Relaxed structures from a DFT study of an adlayer of atomic F on Rh(211)

They can include metastable forms and reference structures, such as a clean host or a free molecule. Learned potentials proposed many of the starting structures, and made any amorphous part.

A slab (F8Rh72), relaxed in rev-vdW-DF2 with the first 36 atoms held:
80
Lattice="10.4379 0 0 -2.0876 10.227 0 0 0 25" pbc="T T F"
Rh 9.394 0.852 6
Rh 7.307 2.557 6
Rh 5.219 4.261 6
Rh 3.131 5.966 6
Rh 1.044 7.67 6
Rh -1.044 9.375 6
Rh 3.479 0 6.778
Rh 1.392 1.704 6.778
Rh -0.696 3.409 6.778
Rh 7.654 5.114 6.778
Rh 5.567 6.818 6.778
Rh 3.479 8.523 6.778
Rh 5.915 0.852 7.556
Rh 3.827 2.557 7.556
Rh 1.74 4.261 7.556
Rh -0.348 5.966 7.556
Rh 8.002 7.67 7.556
Rh 5.915 9.375 7.556
Rh 0 0 8.334
Rh 8.35 1.704 8.334
Rh 6.263 3.409 8.334
Rh 4.175 5.114 8.334
Rh 2.088 6.818 8.334
Rh 0 8.523 8.334
Rh 2.436 0.852 9.112
Rh 0.348 2.557 9.112
Rh 8.698 4.261 9.112
Rh 6.611 5.966 9.112
Rh 4.523 7.67 9.112
Rh 2.436 9.375 9.112
Rh 6.959 0 9.89
Rh 4.871 1.704 9.89
Rh 2.783 3.409 9.89
Rh 0.696 5.114 9.89
Rh -1.392 6.818 9.89
Rh 6.959 8.523 9.89
Rh 9.389 0.839 10.632
Rh 7.295 2.547 10.646
Rh 5.207 4.246 10.628
Rh 3.115 5.953 10.642
Rh 1.035 7.652 10.632
Rh -1.056 9.359 10.645
Rh 1.403 1.674 11.44
Rh 9.731 3.391 11.401
Rh 7.624 5.116 11.439
Rh 5.549 6.808 11.395
Rh 1.389 10.205 11.398
Rh 3.472 8.51 11.485
Rh 3.825 2.554 12.202
Rh -0.344 5.969 12.198
Rh 5.918 9.38 12.208
Rh 5.924 0.863 12.268
Rh 1.746 4.272 12.257
Rh 8.003 7.678 12.261
Rh 0.003 0.018 12.999
Rh 8.369 1.718 12.994
Rh 6.27 3.414 12.994
Rh 4.175 5.106 12.954
Rh 2.09 6.82 12.998
Rh 0 8.512 12.96
Rh 2.42 0.829 13.706
Rh 0.329 2.528 13.684
Rh 8.702 4.252 13.668
Rh 6.575 5.914 13.706
Rh 4.512 7.649 13.714
Rh 2.412 9.328 13.721
Rh 7.028 0.017 14.503
Rh 4.899 1.829 14.489
Rh 2.813 3.422 14.498
Rh 0.654 5.118 14.491
Rh -1.351 6.783 14.492
Rh 7.009 8.639 14.492
F 5.4 6.583 15.345
F 1.217 9.977 15.343
F 6.439 1.496 15.803
F 2.263 4.954 15.762
F 8.57 8.29 15.782
F 3.803 2.582 16.078
F -0.521 5.744 16.082
F 5.93 9.407 16.084

A slab (F8Rh72), relaxed in rev-vdW-DF2 with the first 36 atoms held:
80
Lattice="10.4379 0 0 -2.0876 10.227 0 0 0 25" pbc="T T F"
Rh 9.394 0.852 6
Rh 7.307 2.557 6
Rh 5.219 4.261 6
Rh 3.131 5.966 6
Rh 1.044 7.67 6
Rh -1.044 9.375 6
Rh 3.479 0 6.778
Rh 1.392 1.704 6.778
Rh -0.696 3.409 6.778
Rh 7.654 5.114 6.778
Rh 5.567 6.818 6.778
Rh 3.479 8.523 6.778
Rh 5.915 0.852 7.556
Rh 3.827 2.557 7.556
Rh 1.74 4.261 7.556
Rh -0.348 5.966 7.556
Rh 8.002 7.67 7.556
Rh 5.915 9.375 7.556
Rh 0 0 8.334
Rh 8.35 1.704 8.334
Rh 6.263 3.409 8.334
Rh 4.175 5.114 8.334
Rh 2.088 6.818 8.334
Rh 0 8.523 8.334
Rh 2.436 0.852 9.112
Rh 0.348 2.557 9.112
Rh 8.698 4.261 9.112
Rh 6.611 5.966 9.112
Rh 4.523 7.67 9.112
Rh 2.436 9.375 9.112
Rh 6.959 0 9.89
Rh 4.871 1.704 9.89
Rh 2.783 3.409 9.89
Rh 0.696 5.114 9.89
Rh -1.392 6.818 9.89
Rh 6.959 8.523 9.89
Rh 9.387 0.842 10.634
Rh 7.295 2.55 10.639
Rh 5.219 4.245 10.639
Rh 3.118 5.957 10.645
Rh 1.037 7.655 10.635
Rh -1.057 9.366 10.645
Rh 9.731 3.392 11.398
Rh 5.558 6.794 11.397
Rh 1.375 10.212 11.394
Rh 1.379 1.695 11.482
Rh 7.646 5.103 11.487
Rh 3.475 8.508 11.479
Rh 5.915 0.856 12.21
Rh 3.816 2.568 12.198
Rh -0.348 5.964 12.22
Rh 5.93 9.365 12.194
Rh 1.74 4.267 12.267
Rh 8.004 7.676 12.267
Rh 10.436 0.002 13.006
Rh 8.342 1.699 12.967
Rh 6.266 3.397 13.026
Rh 4.176 5.106 12.966
Rh 2.088 6.827 13.003
Rh 0.001 8.518 12.962
Rh 2.406 0.836 13.714
Rh 0.326 2.511 13.725
Rh 8.679 4.229 13.716
Rh 6.585 5.921 13.723
Rh 4.508 7.642 13.713
Rh 2.429 9.351 13.704
Rh 6.926 0.058 14.443
Rh 4.985 1.725 14.445
Rh 2.864 3.408 14.507
Rh 0.741 5.23 14.498
Rh -1.329 6.838 14.508
Rh 6.975 8.666 14.496
F 9.572 3.169 15.351
F 5.46 6.681 15.371
F 1.325 10.106 15.367
F 2.209 4.803 15.867
F 8.458 8.237 15.858
F 4.147 2.736 16.01
F 5.966 9.725 16.024
F -0.345 5.992 16.083

A slab (F10Rh72), relaxed in rev-vdW-DF2 with the first 36 atoms held:
82
Lattice="10.4379 0 0 -2.0876 10.227 0 0 0 25" pbc="T T F"
Rh 9.394 0.852 6
Rh 7.307 2.557 6
Rh 5.219 4.261 6
Rh 3.131 5.966 6
Rh 1.044 7.67 6
Rh -1.044 9.375 6
Rh 3.479 0 6.778
Rh 1.392 1.704 6.778
Rh -0.696 3.409 6.778
Rh 7.654 5.114 6.778
Rh 5.567 6.818 6.778
Rh 3.479 8.523 6.778
Rh 5.915 0.852 7.556
Rh 3.827 2.557 7.556
Rh 1.74 4.261 7.556
Rh -0.348 5.966 7.556
Rh 8.002 7.67 7.556
Rh 5.915 9.375 7.556
Rh 0 0 8.334
Rh 8.35 1.704 8.334
Rh 6.263 3.409 8.334
Rh 4.175 5.114 8.334
Rh 2.088 6.818 8.334
Rh 0 8.523 8.334
Rh 2.436 0.852 9.112
Rh 0.348 2.557 9.112
Rh 8.698 4.261 9.112
Rh 6.611 5.966 9.112
Rh 4.523 7.67 9.112
Rh 2.436 9.375 9.112
Rh 6.959 0 9.89
Rh 4.871 1.704 9.89
Rh 2.783 3.409 9.89
Rh 0.696 5.114 9.89
Rh -1.392 6.818 9.89
Rh 6.959 8.523 9.89
Rh 9.387 0.837 10.639
Rh 7.298 2.55 10.63
Rh 5.215 4.25 10.643
Rh 3.123 5.96 10.628
Rh 1.038 7.661 10.639
Rh -1.058 9.365 10.627
Rh 3.45 0.003 11.432
Rh 9.746 3.385 11.435
Rh 5.557 6.809 11.393
Rh 1.384 1.697 11.495
Rh 7.649 5.103 11.477
Rh 3.473 8.516 11.47
Rh 5.92 0.854 12.207
Rh 1.737 4.265 12.211
Rh 7.998 7.668 12.201
Rh 3.836 2.562 12.267
Rh -0.34 5.976 12.26
Rh 5.918 9.377 12.256
Rh 8.341 1.705 12.961
Rh 6.266 3.413 12.995
Rh 4.166 5.113 12.957
Rh 2.095 6.822 12.985
Rh -0.008 8.511 12.952
Rh 8.341 10.214 12.975
Rh 2.413 0.758 13.742
Rh 0.281 2.545 13.735
Rh 8.649 4.248 13.71
Rh 6.585 5.946 13.707
Rh 4.476 7.629 13.715
Rh 2.445 9.344 13.7
Rh 6.979 0.057 14.502
Rh 4.997 1.752 14.498
Rh 2.864 3.573 14.501
Rh 0.813 5.226 14.505
Rh -1.405 6.884 14.499
Rh 7.052 8.58 14.488
F 5.355 6.594 15.338
F 1.305 9.854 15.347
F 1.418 1.723 15.375
F 9.455 3.372 15.388
F 4.371 3.163 15.823
F 0.146 6.656 15.805
F 6.479 10.063 15.776
F 5.949 0.834 16.081
F 1.947 4.548 16.053
F 7.987 7.646 16.076

A slab (F10Rh72), relaxed in rev-vdW-DF2 with the first 36 atoms held:
82
Lattice="10.4379 0 0 -2.0876 10.227 0 0 0 25" pbc="T T F"
Rh 9.394 0.852 6
Rh 7.307 2.557 6
Rh 5.219 4.261 6
Rh 3.131 5.966 6
Rh 1.044 7.67 6
Rh -1.044 9.375 6
Rh 3.479 0 6.778
Rh 1.392 1.704 6.778
Rh -0.696 3.409 6.778
Rh 7.654 5.114 6.778
Rh 5.567 6.818 6.778
Rh 3.479 8.523 6.778
Rh 5.915 0.852 7.556
Rh 3.827 2.557 7.556
Rh 1.74 4.261 7.556
Rh -0.348 5.966 7.556
Rh 8.002 7.67 7.556
Rh 5.915 9.375 7.556
Rh 0 0 8.334
Rh 8.35 1.704 8.334
Rh 6.263 3.409 8.334
Rh 4.175 5.114 8.334
Rh 2.088 6.818 8.334
Rh 0 8.523 8.334
Rh 2.436 0.852 9.112
Rh 0.348 2.557 9.112
Rh 8.698 4.261 9.112
Rh 6.611 5.966 9.112
Rh 4.523 7.67 9.112
Rh 2.436 9.375 9.112
Rh 6.959 0 9.89
Rh 4.871 1.704 9.89
Rh 2.783 3.409 9.89
Rh 0.696 5.114 9.89
Rh -1.392 6.818 9.89
Rh 6.959 8.523 9.89
Rh 9.383 0.839 10.64
Rh 7.3 2.549 10.631
Rh 5.213 4.252 10.64
Rh 3.12 5.952 10.624
Rh 1.036 7.663 10.64
Rh -1.05 9.367 10.631
Rh 1.372 1.701 11.439
Rh 9.743 3.389 11.439
Rh 5.546 6.817 11.434
Rh 3.483 8.502 11.434
Rh 7.648 5.102 11.477
Rh 1.381 10.218 11.477
Rh 5.916 0.858 12.206
Rh 1.733 4.253 12.207
Rh 8.007 7.673 12.206
Rh 3.839 2.565 12.26
Rh -0.343 5.979 12.261
Rh 5.914 9.374 12.265
Rh 8.339 1.704 12.967
Rh 6.268 3.415 12.988
Rh 4.167 5.103 12.954
Rh 2.079 6.808 12.954
Rh 0.004 8.529 12.988
Rh 8.351 10.216 12.967
Rh 2.43 0.802 13.716
Rh 0.31 2.511 13.741
Rh 8.65 4.247 13.716
Rh 6.614 5.94 13.707
Rh 4.461 7.594 13.745
Rh 2.409 9.372 13.706
Rh 7 0.127 14.496
Rh 4.942 1.729 14.508
Rh 2.847 3.544 14.497
Rh 0.815 5.204 14.497
Rh -1.383 6.893 14.508
Rh 7.075 8.589 14.496
F 1.399 1.434 15.382
F 9.473 3.364 15.383
F 5.504 6.505 15.358
F 3.189 8.4 15.358
F 4.376 3.195 15.808
F 0.17 6.636 15.806
F 6.457 10.039 15.793
F 5.93 0.899 16.082
F 1.873 4.426 16.062
F 8.044 7.694 16.083

A slab (F10Rh72), relaxed in rev-vdW-DF2 with the first 36 atoms held:
82
Lattice="10.4379 0 0 -2.0876 10.227 0 0 0 25" pbc="T T F"
Rh 9.394 0.852 6
Rh 7.307 2.557 6
Rh 5.219 4.261 6
Rh 3.131 5.966 6
Rh 1.044 7.67 6
Rh -1.044 9.375 6
Rh 3.479 0 6.778
Rh 1.392 1.704 6.778
Rh -0.696 3.409 6.778
Rh 7.654 5.114 6.778
Rh 5.567 6.818 6.778
Rh 3.479 8.523 6.778
Rh 5.915 0.852 7.556
Rh 3.827 2.557 7.556
Rh 1.74 4.261 7.556
Rh -0.348 5.966 7.556
Rh 8.002 7.67 7.556
Rh 5.915 9.375 7.556
Rh 0 0 8.334
Rh 8.35 1.704 8.334
Rh 6.263 3.409 8.334
Rh 4.175 5.114 8.334
Rh 2.088 6.818 8.334
Rh 0 8.523 8.334
Rh 2.436 0.852 9.112
Rh 0.348 2.557 9.112
Rh 8.698 4.261 9.112
Rh 6.611 5.966 9.112
Rh 4.523 7.67 9.112
Rh 2.436 9.375 9.112
Rh 6.959 0 9.89
Rh 4.871 1.704 9.89
Rh 2.783 3.409 9.89
Rh 0.696 5.114 9.89
Rh -1.392 6.818 9.89
Rh 6.959 8.523 9.89
Rh 9.388 0.845 10.63
Rh 7.301 2.548 10.64
Rh 5.208 4.248 10.623
Rh 3.124 5.958 10.64
Rh 1.038 7.662 10.63
Rh -1.055 9.361 10.64
Rh 1.393 1.685 11.439
Rh 7.634 5.113 11.434
Rh 5.571 6.798 11.434
Rh 1.372 10.225 11.438
Rh 9.737 3.398 11.476
Rh 3.47 8.515 11.476
Rh 3.821 2.55 12.207
Rh -0.341 5.968 12.206
Rh 5.916 9.382 12.206
Rh 5.927 0.862 12.262
Rh 1.747 4.275 12.262
Rh 8.002 7.67 12.266
Rh 10.427 0 12.965
Rh 8.357 1.712 12.987
Rh 6.255 3.4 12.953
Rh 4.168 5.104 12.953
Rh 2.094 6.825 12.988
Rh 0.002 8.512 12.965
Rh 2.399 0.806 13.742
Rh 0.301 2.542 13.716
Rh 8.704 4.236 13.706
Rh 6.55 5.89 13.745
Rh 4.498 7.67 13.706
Rh 2.431 9.326 13.715
Rh 7.032 0.027 14.508
Rh 4.934 1.842 14.498
Rh 2.906 3.498 14.499
Rh 0.708 5.191 14.509
Rh -1.272 6.883 14.495
Rh 7 8.651 14.495
F 1.113 1.644 15.379
F 7.59 4.803 15.356
F 5.274 6.692 15.357
F 1.39 9.943 15.38
F 6.474 1.504 15.801
F 2.263 4.933 15.805
F 8.547 8.337 15.788
F 3.942 2.696 16.068
F -0.307 5.987 16.084
F 5.93 9.421 16.083

A slab (F10Rh72), relaxed in rev-vdW-DF2 with the first 36 atoms held:
82
Lattice="10.4379 0 0 -2.0876 10.227 0 0 0 25" pbc="T T F"
Rh 9.394 0.852 6
Rh 7.307 2.557 6
Rh 5.219 4.261 6
Rh 3.131 5.966 6
Rh 1.044 7.67 6
Rh -1.044 9.375 6
Rh 3.479 0 6.778
Rh 1.392 1.704 6.778
Rh -0.696 3.409 6.778
Rh 7.654 5.114 6.778
Rh 5.567 6.818 6.778
Rh 3.479 8.523 6.778
Rh 5.915 0.852 7.556
Rh 3.827 2.557 7.556
Rh 1.74 4.261 7.556
Rh -0.348 5.966 7.556
Rh 8.002 7.67 7.556
Rh 5.915 9.375 7.556
Rh 0 0 8.334
Rh 8.35 1.704 8.334
Rh 6.263 3.409 8.334
Rh 4.175 5.114 8.334
Rh 2.088 6.818 8.334
Rh 0 8.523 8.334
Rh 2.436 0.852 9.112
Rh 0.348 2.557 9.112
Rh 8.698 4.261 9.112
Rh 6.611 5.966 9.112
Rh 4.523 7.67 9.112
Rh 2.436 9.375 9.112
Rh 6.959 0 9.89
Rh 4.871 1.704 9.89
Rh 2.783 3.409 9.89
Rh 0.696 5.114 9.89
Rh -1.392 6.818 9.89
Rh 6.959 8.523 9.89
Rh 9.389 0.843 10.63
Rh 7.293 2.546 10.639
Rh 5.212 4.245 10.627
Rh 3.123 5.958 10.639
Rh 1.039 7.66 10.628
Rh -1.054 9.368 10.643
Rh 9.717 3.407 11.435
Rh 5.575 6.789 11.432
Rh 1.384 10.215 11.393
Rh 1.382 1.696 11.477
Rh 7.648 5.103 11.495
Rh 3.473 8.514 11.47
Rh 3.826 2.552 12.201
Rh -0.345 5.962 12.21
Rh 5.914 9.379 12.206
Rh 5.915 0.855 12.256
Rh 1.748 4.27 12.26
Rh 8.005 7.678 12.267
Rh 0.002 0.002 12.994
Rh 8.352 1.694 12.962
Rh 6.251 3.396 12.975
Rh 4.165 5.102 12.951
Rh 2.089 6.824 12.985
Rh 0.001 8.512 12.957
Rh 2.42 0.822 13.707
Rh 0.345 2.503 13.709
Rh 8.699 4.192 13.736
Rh 6.521 5.923 13.743
Rh 4.489 7.671 13.699
Rh 2.403 9.32 13.715
Rh 7.007 0.028 14.502
Rh 4.907 1.806 14.489
Rh 2.851 3.407 14.5
Rh 0.782 5.251 14.506
Rh -1.246 6.93 14.501
Rh 6.977 8.653 14.496
F 5.211 6.651 15.346
F 1.212 9.972 15.338
F 9.765 3.124 15.387
F 7.663 5.136 15.374
F 6.474 1.539 15.777
F 2.317 4.882 15.804
F 8.485 8.323 15.821
F 3.804 2.535 16.077
F -0.109 6.227 16.053
F 5.886 9.397 16.08

A slab (F12Rh72), relaxed in rev-vdW-DF2 with the first 36 atoms held:
84
Lattice="10.4379 0 0 -2.0876 10.227 0 0 0 25" pbc="T T F"
Rh 9.394 0.852 6
Rh 7.307 2.557 6
Rh 5.219 4.261 6
Rh 3.131 5.966 6
Rh 1.044 7.67 6
Rh -1.044 9.375 6
Rh 3.479 0 6.778
Rh 1.392 1.704 6.778
Rh -0.696 3.409 6.778
Rh 7.654 5.114 6.778
Rh 5.567 6.818 6.778
Rh 3.479 8.523 6.778
Rh 5.915 0.852 7.556
Rh 3.827 2.557 7.556
Rh 1.74 4.261 7.556
Rh -0.348 5.966 7.556
Rh 8.002 7.67 7.556
Rh 5.915 9.375 7.556
Rh 0 0 8.334
Rh 8.35 1.704 8.334
Rh 6.263 3.409 8.334
Rh 4.175 5.114 8.334
Rh 2.088 6.818 8.334
Rh 0 8.523 8.334
Rh 2.436 0.852 9.112
Rh 0.348 2.557 9.112
Rh 8.698 4.261 9.112
Rh 6.611 5.966 9.112
Rh 4.523 7.67 9.112
Rh 2.436 9.375 9.112
Rh 6.959 0 9.89
Rh 4.871 1.704 9.89
Rh 2.783 3.409 9.89
Rh 0.696 5.114 9.89
Rh -1.392 6.818 9.89
Rh 6.959 8.523 9.89
Rh 9.389 0.828 10.621
Rh 7.292 2.546 10.615
Rh 5.192 4.257 10.642
Rh 3.111 5.943 10.653
Rh 1.02 7.654 10.654
Rh -1.058 9.344 10.66
Rh 1.39 1.707 11.4
Rh 9.741 3.391 11.4
Rh 7.635 5.093 11.448
Rh 5.554 6.83 11.435
Rh 3.478 8.518 11.374
Rh 1.394 10.22 11.447
Rh 5.923 0.862 12.238
Rh 3.842 2.565 12.219
Rh -0.341 5.958 12.215
Rh 5.919 9.381 12.191
Rh 1.739 4.266 12.308
Rh 7.998 7.678 12.294
Rh 0.015 0.027 12.91
Rh 8.338 1.684 12.925
Rh 4.192 5.143 12.933
Rh 2.118 6.842 12.925
Rh 6.262 3.407 12.957
Rh 0.031 8.561 12.986
Rh 0.29 2.504 13.618
Rh 2.494 0.829 13.675
Rh 8.632 4.212 13.669
Rh 6.625 5.896 13.684
Rh 4.52 7.733 13.681
Rh 2.434 9.376 13.691
Rh 7.047 0.065 14.476
Rh 4.927 1.738 14.503
Rh 8.988 6.722 14.517
Rh 2.575 3.25 14.924
F 3.796 4.814 14.926
F 1.721 6.335 14.881
Rh 6.945 8.208 14.931
F 8.024 9.886 14.899
Rh 0.507 4.792 14.994
F -0.194 8.344 15.034
F 3.303 8.396 15.334
F 1.493 1.627 15.459
F 9.641 3.328 15.489
F 6.087 6.515 15.626
F 6.628 1.69 15.702
F 5.809 9.367 16.144
F 3.955 2.434 16.181
F -0.669 5.898 16.244

A slab (F12Rh72), relaxed in rev-vdW-DF2 with the first 36 atoms held:
84
Lattice="10.4379 0 0 -2.0876 10.227 0 0 0 25" pbc="T T F"
Rh 9.394 0.852 6
Rh 7.307 2.557 6
Rh 5.219 4.261 6
Rh 3.131 5.966 6
Rh 1.044 7.67 6
Rh -1.044 9.375 6
Rh 3.479 0 6.778
Rh 1.392 1.704 6.778
Rh -0.696 3.409 6.778
Rh 7.654 5.114 6.778
Rh 5.567 6.818 6.778
Rh 3.479 8.523 6.778
Rh 5.915 0.852 7.556
Rh 3.827 2.557 7.556
Rh 1.74 4.261 7.556
Rh -0.348 5.966 7.556
Rh 8.002 7.67 7.556
Rh 5.915 9.375 7.556
Rh 0 0 8.334
Rh 8.35 1.704 8.334
Rh 6.263 3.409 8.334
Rh 4.175 5.114 8.334
Rh 2.088 6.818 8.334
Rh 0 8.523 8.334
Rh 2.436 0.852 9.112
Rh 0.348 2.557 9.112
Rh 8.698 4.261 9.112
Rh 6.611 5.966 9.112
Rh 4.523 7.67 9.112
Rh 2.436 9.375 9.112
Rh 6.959 0 9.89
Rh 4.871 1.704 9.89
Rh 2.783 3.409 9.89
Rh 0.696 5.114 9.89
Rh -1.392 6.818 9.89
Rh 6.959 8.523 9.89
Rh 9.383 0.84 10.632
Rh 7.307 2.538 10.647
Rh 5.21 4.24 10.624
Rh 3.111 5.955 10.633
Rh -1.048 9.346 10.641
Rh 1.027 7.659 10.67
Rh 1.386 1.688 11.397
Rh -0.678 3.399 11.434
Rh 5.556 6.803 11.397
Rh 3.494 8.513 11.427
Rh 7.649 5.098 11.462
Rh 1.391 10.223 11.463
Rh 5.932 0.867 12.213
Rh 1.737 4.266 12.202
Rh -0.327 5.962 12.22
Rh 8.006 7.669 12.242
Rh 5.907 9.388 12.199
Rh 3.841 2.563 12.281
Rh 8.373 1.721 12.94
Rh 4.158 5.101 12.919
Rh 2.116 6.829 12.948
Rh 8.339 10.211 12.945
Rh 6.273 3.416 12.961
Rh 0.032 8.562 13.001
Rh 2.433 0.842 13.709
Rh 0.378 2.499 13.677
Rh 8.643 4.271 13.69
Rh 6.607 5.942 13.707
Rh 4.533 7.599 13.67
Rh 2.424 9.403 13.685
Rh 6.992 8.557 14.43
Rh 4.968 1.708 14.514
Rh 2.757 3.541 14.491
Rh 8.963 6.815 14.501
F 1.76 6.412 14.942
F 8.148 1.292 14.951
Rh 0.457 4.93 15.098
F -0.24 8.439 15.062
Rh 4.742 10.056 15.087
F 1.189 1.325 15.318
F 5.403 6.451 15.326
F 4.528 3.444 15.542
F 9.51 3.548 15.52
F 3.323 8.701 15.515
F 6.221 9.138 16.216
F 5.681 1.062 16.296
F 1.899 4.033 16.271
F -0.808 6.062 16.272

A slab (F12Rh72), relaxed in rev-vdW-DF2 with the first 36 atoms held:
84
Lattice="10.4379 0 0 -2.0876 10.227 0 0 0 25" pbc="T T F"
Rh 9.394 0.852 6
Rh 7.307 2.557 6
Rh 5.219 4.261 6
Rh 3.131 5.966 6
Rh 1.044 7.67 6
Rh -1.044 9.375 6
Rh 3.479 0 6.778
Rh 1.392 1.704 6.778
Rh -0.696 3.409 6.778
Rh 7.654 5.114 6.778
Rh 5.567 6.818 6.778
Rh 3.479 8.523 6.778
Rh 5.915 0.852 7.556
Rh 3.827 2.557 7.556
Rh 1.74 4.261 7.556
Rh -0.348 5.966 7.556
Rh 8.002 7.67 7.556
Rh 5.915 9.375 7.556
Rh 0 0 8.334
Rh 8.35 1.704 8.334
Rh 6.263 3.409 8.334
Rh 4.175 5.114 8.334
Rh 2.088 6.818 8.334
Rh 0 8.523 8.334
Rh 2.436 0.852 9.112
Rh 0.348 2.557 9.112
Rh 8.698 4.261 9.112
Rh 6.611 5.966 9.112
Rh 4.523 7.67 9.112
Rh 2.436 9.375 9.112
Rh 6.959 0 9.89
Rh 4.871 1.704 9.89
Rh 2.783 3.409 9.89
Rh 0.696 5.114 9.89
Rh -1.392 6.818 9.89
Rh 6.959 8.523 9.89
Rh 9.375 0.835 10.642
Rh -1.052 9.349 10.646
Rh 7.29 2.537 10.659
Rh 5.195 4.234 10.666
Rh 3.119 5.94 10.663
Rh 1.033 7.653 10.665
Rh 1.375 1.688 11.441
Rh 9.731 3.402 11.382
Rh 7.646 5.117 11.447
Rh 5.562 6.808 11.379
Rh 3.486 8.508 11.429
Rh 1.381 10.222 11.395
Rh 5.897 0.865 12.186
Rh 1.723 4.278 12.214
Rh -0.319 5.956 12.207
Rh 8.012 7.678 12.211
Rh 5.916 9.384 12.215
Rh 3.841 2.542 12.31
Rh 6.298 3.457 12.945
Rh 8.364 1.724 12.974
Rh 4.196 5.142 12.97
Rh 2.123 6.86 12.967
Rh 0.019 8.55 12.977
Rh 8.34 10.217 12.984
Rh 2.354 0.847 13.678
Rh 0.326 2.512 13.66
Rh 8.675 4.279 13.664
Rh 6.639 5.998 13.694
Rh 4.542 7.697 13.689
Rh 2.465 9.386 13.669
Rh 7.016 8.586 14.444
Rh 2.663 3.322 14.503
Rh 8.998 6.775 14.481
Rh 4.806 10.151 14.482
F 5.987 2.955 14.912
F 8.239 1.39 15.028
Rh 4.552 1.577 14.951
F 4.024 4.824 15.002
F 1.777 6.414 14.956
F -0.16 8.34 15.023
Rh 0.513 4.903 15.087
F 5.63 6.889 15.401
F 9.674 3.416 15.462
F 3.074 0.409 15.616
F 5.834 0.491 16.165
F 7.536 9.213 16.151
F 1.82 3.812 16.293
F -0.848 6.005 16.259

A slab (F12Rh72), relaxed in rev-vdW-DF2 with the first 36 atoms held:
84
Lattice="10.4379 0 0 -2.0876 10.227 0 0 0 25" pbc="T T F"
Rh 9.394 0.852 6
Rh 7.307 2.557 6
Rh 5.219 4.261 6
Rh 3.131 5.966 6
Rh 1.044 7.67 6
Rh -1.044 9.375 6
Rh 3.479 0 6.778
Rh 1.392 1.704 6.778
Rh -0.696 3.409 6.778
Rh 7.654 5.114 6.778
Rh 5.567 6.818 6.778
Rh 3.479 8.523 6.778
Rh 5.915 0.852 7.556
Rh 3.827 2.557 7.556
Rh 1.74 4.261 7.556
Rh -0.348 5.966 7.556
Rh 8.002 7.67 7.556
Rh 5.915 9.375 7.556
Rh 0 0 8.334
Rh 8.35 1.704 8.334
Rh 6.263 3.409 8.334
Rh 4.175 5.114 8.334
Rh 2.088 6.818 8.334
Rh 0 8.523 8.334
Rh 2.436 0.852 9.112
Rh 0.348 2.557 9.112
Rh 8.698 4.261 9.112
Rh 6.611 5.966 9.112
Rh 4.523 7.67 9.112
Rh 2.436 9.375 9.112
Rh 6.959 0 9.89
Rh 4.871 1.704 9.89
Rh 2.783 3.409 9.89
Rh 0.696 5.114 9.89
Rh -1.392 6.818 9.89
Rh 6.959 8.523 9.89
Rh 7.295 2.539 10.636
Rh 5.207 4.245 10.619
Rh 3.11 5.953 10.633
Rh 9.39 0.825 10.674
Rh 1.021 7.659 10.663
Rh -1.063 9.351 10.668
Rh 1.382 1.703 11.389
Rh -0.695 3.411 11.385
Rh 5.543 6.802 11.421
Rh 3.484 8.517 11.392
Rh 1.393 10.223 11.433
Rh 7.635 5.103 11.456
Rh 5.922 0.864 12.206
Rh 1.729 4.27 12.2
Rh -0.332 5.962 12.203
Rh 8.003 7.683 12.242
Rh 5.904 9.389 12.223
Rh 3.834 2.562 12.273
Rh 8.355 1.736 12.919
Rh 4.158 5.107 12.937
Rh 2.106 6.824 12.945
Rh 6.259 3.425 12.956
Rh 0.044 8.565 12.988
Rh 8.309 10.221 13.092
Rh 0.368 2.561 13.64
Rh 4.497 7.61 13.643
Rh 2.423 0.87 13.696
Rh 8.65 4.25 13.667
Rh 6.615 5.934 13.696
Rh 2.43 9.411 13.671
Rh 4.893 1.696 14.508
Rh 2.74 3.46 14.49
Rh 9.005 6.773 14.473
Rh 6.972 8.428 14.488
F 7.999 1.424 14.915
F 1.783 6.345 14.943
F 0.724 0.575 15.037
F -0.129 8.342 15.034
Rh 4.737 10.076 15.026
Rh 0.452 4.888 15.109
F 4.543 3.482 15.527
F 9.518 3.491 15.511
F 3.542 8.513 15.457
F 6.125 6.636 15.565
F 6.315 9.376 16.165
F 5.61 0.991 16.275
F 1.852 3.854 16.27
F -0.81 6.031 16.276
